Relaxed surfaces of PbO2 (P42/mnm)

Miller indices refer to the conventional cell with roughly a = 5.0 Å, c = 3.4 Å. A slab's termination, or an adsorbate's site, needn't be the most stable one. Unless it was free, the lattice is the bulk crystal's, which may come from another functional.

A (110) slab with C added as an adsorbate (1 C, 16 O and 8 Pb atoms), relaxed in RPBE with the first 12 atoms held:
25
Lattice="6.8988 0 0 0 7.296 0 0 0 20.8587" pbc="T T F"
O 0 0 5.799
O 3.449 0 5.799
Pb 1.725 0 7.057
Pb 5.174 0 7.057
O 1.725 2.297 7.216
O 5.174 2.297 7.216
O 1.725 4.999 7.216
O 5.174 4.999 7.216
Pb 0 3.648 7.616
Pb 3.449 3.648 7.616
O 0 0 8.595
O 3.449 0 8.595
O 3.45 3.648 9.788
O 6.898 3.648 9.788
Pb 0 0 10.74
Pb 3.45 0 10.74
O 1.725 1.322 11.25
O 5.174 1.323 11.242
Pb 1.725 3.648 11.232
Pb 5.174 3.648 11.246
O 1.725 5.974 11.25
O 5.174 5.973 11.242
O 0.55 3.648 15.716
C 1.725 3.648 15.719
O 2.9 3.648 15.716

A (112) slab (28 O and 14 Pb atoms), relaxed in r2SCAN with the first 13 atoms held:
42
Lattice="7.0505 0 0 0 7.8294 0 0 0 24.5596" pbc="T T F"
O 3.525 4.184 10.627
Pb 0 2.961 11.218
Pb 0 6.876 11.218
O 2.166 6.876 11.218
O 4.884 6.876 11.218
O 3.525 1.737 11.809
O 0 1.01 12.16
O 1.359 3.701 12.751
Pb 3.525 3.701 12.751
O 5.692 3.701 12.751
Pb 3.525 7.616 12.751
O 0 6.392 13.342
O 3.525 5.665 13.693
O 0 2.759 6.948
O 3.525 4.353 7.739
Pb 0 4.854 7.926
O 2.432 5.198 7.95
O 4.618 5.198 7.95
Pb 0 1.288 8.256
O 3.525 0.387 8.679
O 0 7.247 9.004
O 1.364 2.29 9.628
O 5.687 2.29 9.628
Pb 3.525 2.182 9.746
Pb 3.525 6.277 9.661
O 0 4.899 10.219
Pb 0 0.501 14.251
O 2.179 0.498 14.323
O 4.872 0.498 14.323
Pb 0 4.445 14.296
O 3.525 3.236 14.973
O 0 2.467 15.102
Pb 3.525 5.295 15.765
O 1.358 5.057 15.922
O 5.693 5.057 15.922
Pb 3.525 1.236 15.987
O 0 7.801 16.348
O 3.525 7.067 16.876
Pb 0 1.945 17.156
Pb 0 5.941 17.435
O 2.002 2.044 17.484
O 5.049 2.044 17.484
